Relaxed structures: amorphous Ti84Hf16 oxide

A learned potential made each cell by melting and quenching, and DFT then relaxed it at 0 K.

A cell of the glass, with its volume free (Hf6O68Ti28), relaxed in r2SCAN+rVV10:
102
Lattice="10.5458 0 0 0 10.5458 0 0 0 10.5458" pbc="T T T"
O 3.295 5.393 0.006
O 9.711 2.115 0.411
O 1.134 10.465 0.38
O 9.285 4.38 0.592
Ti 7.933 8.546 0.644
O 0.454 6.195 0.721
Hf 7.679 2.996 0.765
Ti 4.466 3.944 0.902
O 4.137 7.437 0.875
O 3.968 0.692 0.996
Ti 10.141 0.519 1.101
Ti 2.183 6.579 1.261
O 7.155 7.145 1.539
O 6.299 9.647 1.48
O 5.881 3.096 1.859
Ti 10.212 5.028 2.046
O 7.98 1.3 2.105
O 3.292 3.149 2.072
Ti 5.344 7.099 2.112
O 4.943 5.322 2.246
O 1.962 7.913 2.407
O 8.656 9.043 2.359
O 1.714 5.196 2.465
Ti 3.78 1.3 2.662
O 8.106 3.836 2.773
O 0.007 0.896 2.881
O 9.465 6.361 2.972
Ti 6.908 10.535 3.019
Ti 6.411 4.491 3.306
O 2.774 10.371 3.283
O 5.394 0.87 3.392
O 0.016 3.7 3.509
Ti 8.219 7.554 3.456
O 4.354 7.652 3.564
Hf 9.075 2.137 3.68
Ti 2.176 3.911 3.754
O 6.723 6.334 3.827
Ti 2.608 8.591 3.943
O 2.451 2.105 4.034
O 6.7 8.964 4.214
Ti 1.332 0.618 4.438
O 8.079 0.511 4.533
O 0.893 9.309 4.493
O 6.023 3.641 4.768
O 3.597 4.429 4.787
O 0.084 1.842 5.226
O 9.027 8.116 5.159
Ti 5.304 7.835 5.254
O 3.965 9.174 5.33
O 1.334 4.76 5.379
O 8.574 2.913 5.535
O 2.037 7.348 5.47
Ti 10.212 4.056 5.635
O 9.084 5.444 5.678
Hf 7.74 9.62 5.949
O 4.539 1.562 6.034
Ti 4.655 3.294 6.046
O 1.99 0.257 6.126
O 4.516 6.428 6.064
Ti 2.783 5.806 6.22
O 6.96 7.408 6.258
Hf 0.929 8.875 6.525
O 9.774 10.283 6.577
Ti 9.459 1.667 6.726
Ti 8.816 6.87 6.668
O 5.724 9.202 6.972
Hf 3.874 10.385 7.006
O 7.648 0.894 7.264
O 10.328 3.333 7.316
O 3.196 3.649 7.258
O 10.472 7.253 7.396
O 5.889 3.548 7.613
O 2.576 8.912 7.678
O 8.268 8.777 7.799
O 2.658 6.169 8.002
Ti 6.51 7.854 8.149
O 7.779 6.223 8.227
O 5.213 0.716 8.446
Ti 6.583 1.903 8.377
O 2.648 0.811 8.639
O 9.833 1.366 8.572
O 0.398 9.313 8.696
Ti 9.356 10.128 8.673
Ti 2.806 2.687 8.795
Ti 6.701 4.838 8.789
O 5.342 6.496 8.759
O 7.984 3.372 9.045
O 10.297 5.226 8.986
Ti 10.098 3.432 9.38
Ti 3.586 6.853 9.417
Ti 0.094 6.901 9.465
Ti 2.146 9.713 9.523
O 3.943 9.135 9.616
O 1.323 3.176 9.671
O 6.627 8.829 9.722
O 4.202 2.965 9.883
O 1.881 7.669 10.042
O 6.758 1.456 10.191
O 9.15 7.611 10.165
Hf 5.339 10.41 10.385
O 6.34 4.594 10.514
O 8.903 10.159 10.479

A cell of the glass, with its volume free (Hf6O68Ti28), relaxed in r2SCAN+rVV10:
102
Lattice="10.5142 0 0 0 10.5142 0 0 0 10.5142" pbc="T T T"
O 3.627 9.911 0.27
O 8.133 10.252 0.404
O 7.332 2.684 0.532
O 1.958 1.49 0.615
Ti 5.448 3.31 0.62
O 2.059 5.426 0.655
O 1.291 7.664 0.765
Ti 2.288 3.65 0.929
O 4.026 7.098 1.083
Ti 3.723 0.853 1.3
O 9 7.597 1.283
O 6.043 8.549 1.251
O 8.804 4.696 1.379
O 9.482 1.938 1.569
O 0.12 10.121 1.636
O 3.861 2.918 1.815
Ti 0.038 8.431 1.961
Ti 2.638 6.815 2.078
Ti 0.676 1.264 2.326
O 5.182 0.431 2.4
O 1.178 3.268 2.386
O 6.108 3.697 2.449
Ti 7.981 2.87 2.454
O 6.846 6.486 2.742
O 2.518 0.431 2.812
O 3.062 5.196 2.929
Hf 8.794 6.02 2.903
Ti 5.845 7.947 3.023
O 1.555 8.186 3.238
O 0.361 5.861 3.366
O 4.033 8.142 3.43
O 7.582 1.569 3.573
Ti 4.507 3.898 3.561
O 8.796 3.983 3.67
O 9.563 8 3.717
O 6.998 9.323 3.678
Ti 6.093 0.495 3.883
O 0.224 1.13 4.017
Ti 1.461 4.382 3.983
Hf 2.964 9.656 4.298
O 5.235 2.35 4.473
O 2.956 3.233 4.475
O 4.81 5.184 4.868
O 8.271 5.966 4.937
Ti 0.711 7.384 4.869
O 4.657 0.004 5.028
O 0.344 3.487 5.144
O 6.176 7.459 5.056
Hf 8.048 8.241 5.206
O 1.821 5.876 5.346
O 2.4 0.92 5.633
Ti 8.968 4.022 5.557
Ti 6.428 5.774 5.745
O 1.795 8.721 5.699
Ti 0.66 1.572 5.81
Ti 4.003 1.935 5.758
O 7.091 3.918 5.879
O 9.874 7.66 6.158
O 7.773 9.821 6.304
Ti 3.407 5.639 6.466
O 10.463 0.16 6.567
O 8.898 2.386 6.551
O 3.575 7.332 6.668
O 3.737 3.483 6.816
O 9.736 4.943 7.07
O 5.516 1.616 7.152
O 7.501 6.621 7.215
Ti 7.15 2.602 7.337
O 5.246 5.544 7.298
O 1.07 2.487 7.59
Ti 2.625 8.716 7.651
O 4.033 9.835 7.72
Hf 8.934 10.416 7.777
Hf 9.548 6.823 8.03
O 2.439 5.276 8.104
O 0.938 7.622 8.268
Ti 0.079 3.911 8.449
Ti 3.038 3.474 8.526
O 7.057 3.946 8.481
O 7.601 1.22 8.63
Ti 6.405 5.872 8.64
Ti 5.032 0.552 8.712
O 3.27 1.595 8.674
O 1.686 10.034 8.657
O 8.823 8.658 8.75
Ti 1.473 1.133 9.233
O 3.235 7.702 9.221
O 0.115 5.577 9.345
O 10.09 0.829 9.362
O 9.294 3.255 9.459
O 5.947 7.381 9.47
O 5.944 9.727 9.496
O 8.194 6.238 9.592
Ti 1.722 6.647 9.642
O 1.472 3.358 9.734
O 3.961 3.906 10.021
Ti 8.09 4.467 10.301
Ti 4.625 8.429 10.37
Hf 7.617 8.365 10.447
Ti 8.662 1.333 10.452
O 5.048 1.592 10.463
O 6.243 4.928 10.509
